Relaxed crystal structures

Sr4CaFe5O15 (P4/m), relaxed in r2SCAN:
{"group": "P4/m", "cell": {"a": 8.52, "c": 3.812}, "sites": [["Sr", "4j", 0.1991, 0.3999, 0], ["Ca", "1a", 0, 0, 0], ["Fe", "1d", 0.5, 0.5, 0.5], ["Fe", "4k", 0.0994, 0.7022, 0.5], ["O", "1c", 0.5, 0.5, 0], ["O", "2f", 0, 0.5, 0.5], ["O", "4j", 0.0985, 0.7047, 0], ["O", "4k", 0.0975, 0.1964, 0.5], ["O", "4k", 0.2996, 0.6024, 0.5]]}

CdFeO3 (Pnma), relaxed in r2SCAN:
{"group": "Pnma", "cell": {"a": 5.308, "b": 7.489, "c": 5.255}, "sites": [["Cd", "4c", 0.0376, 0.25, 0.9921], ["Fe", "4b", 0, 0, 0.5], ["O", "4c", 0.4745, 0.25, 0.0855], ["O", "8d", 0.29, 0.0445, 0.703]]}

HgFeO3 (R-3c), relaxed in r2SCAN:
{"group": "R-3c", "cell": {"a": 5.334, "c": 13.287}, "sites": [["Hg", "6a", 0, 0, 0.25], ["Fe", "6b", 0, 0, 0], ["O", "18e", 0.5787, 0, 0.25]]}

BiCu3Fe4O12 (Im-3), relaxed in r2SCAN:
{"group": "Im-3", "cell": {"a": 7.324}, "sites": [["Bi", "2a", 0, 0, 0], ["Cu", "6b", 0, 0.5, 0.5], ["Fe", "8c", 0.25, 0.25, 0.25], ["O", "24g", 0, 0.305, 0.1777]]}

Ag3BiFe4O12 (Im-3), relaxed in r2SCAN:
{"group": "Im-3", "cell": {"a": 7.567}, "sites": [["Bi", "2a", 0, 0, 0], ["Ag", "6b", 0, 0.5, 0.5], ["Fe", "8c", 0.25, 0.25, 0.25], ["O", "24g", 0, 0.2985, 0.177]]}

BiCu3Fe4O12 (Im-3), relaxed in r2SCAN+U:
{"group": "Im-3", "cell": {"a": 7.408}, "sites": [["Bi", "2a", 0, 0, 0], ["Cu", "6b", 0, 0.5, 0.5], ["Fe", "8c", 0.25, 0.25, 0.25], ["O", "24g", 0, 0.3131, 0.1672]]}

BiCu3Fe4O12 (R-3), relaxed in r2SCAN:
{"group": "R-3", "cell": {"a": 10.314, "c": 6.42}, "sites": [["Bi", "3a", 0, 0, 0], ["Cu", "9e", 0.5, 0, 0], ["Fe", "9d", 0.5, 0, 0.5], ["Fe", "3b", 0, 0, 0.5], ["O", "18f", 0.2212, 0.2572, 0.0935], ["O", "18f", 0.353, 0.5201, 0.3467]]}

LiBiCu2Fe4O12 (Immm), relaxed in r2SCAN:
{"group": "Immm", "cell": {"a": 7.405, "b": 7.309, "c": 7.158}, "sites": [["Bi", "2a", 0, 0, 0], ["Li", "2b", 0, 0.5, 0.5], ["Cu", "2c", 0.5, 0.5, 0], ["Cu", "2d", 0.5, 0, 0.5], ["Fe", "8k", 0.25, 0.25, 0.25], ["O", "8l", 0, 0.3095, 0.1869], ["O", "8m", 0.1768, 0, 0.3048], ["O", "8n", 0.2884, 0.1844, 0]]}

SrCdFe2O6 (R32), relaxed in r2SCAN:
{"group": "R32", "cell": {"a": 5.351, "c": 13.153}, "sites": [["Cd", "3a", 0, 0, 0], ["Sr", "3b", 0, 0, 0.5], ["Fe", "6c", 0, 0, 0.25], ["O", "9d", 0.5772, 0, 0], ["O", "9e", 0.4632, 0, 0.5]]}

LaAgFe2O6 (R32), relaxed in r2SCAN:
{"group": "R32", "cell": {"a": 5.382, "c": 13.148}, "sites": [["La", "3a", 0, 0, 0], ["Ag", "3b", 0, 0, 0.5], ["Fe", "6c", 0, 0, 0.25], ["O", "9d", 0.5378, 0, 0], ["O", "9e", 0.4559, 0, 0.5]]}

NaLaFe2O6 (R32), relaxed in r2SCAN:
{"group": "R32", "cell": {"a": 5.358, "c": 13.051}, "sites": [["La", "3a", 0, 0, 0], ["Na", "3b", 0, 0, 0.5], ["Fe", "6c", 0, 0, 0.2499], ["O", "9d", 0.5365, 0, 0], ["O", "9e", 0.4587, 0, 0.5]]}

Ca2LaAgFe4O12 (R32), relaxed in r2SCAN:
{"group": "R32", "cell": {"a": 5.356, "c": 26.145}, "sites": [["La", "3a", 0, 0, 0], ["Ag", "3b", 0, 0, 0.5], ["Ca", "6c", 0, 0, 0.2455], ["Fe", "6c", 0, 0, 0.1263], ["Fe", "6c", 0, 0, 0.3768], ["O", "9d", 0.5395, 0, 0], ["O", "9e", 0.5562, 0, 0.5], ["O", "18f", 0.4493, 0.0091, 0.2522]]}

Ca3AgCoFe3O12 (R3), relaxed in r2SCAN:
{"group": "R3", "cell": {"a": 5.282, "c": 25.643}, "sites": [["Ca", "3a", 0, 0, 0], ["Ag", "3a", 0, 0, 0.4994], ["Ca", "3a", 0, 0, 0.2491], ["Ca", "3a", 0, 0, 0.7507], ["Co", "3a", 0, 0, 0.1248], ["Fe", "3a", 0, 0, 0.3763], ["Fe", "3a", 0, 0, 0.6244], ["Fe", "3a", 0, 0, 0.8739], ["O", "9b", 0.5545, -0.0001, 0], ["O", "9b", 0.5599, -0.0014, 0.5001], ["O", "9b", 0.447, 0.0072, 0.2521], ["O", "9b", 0.4394, 0.9938, 0.748]]}
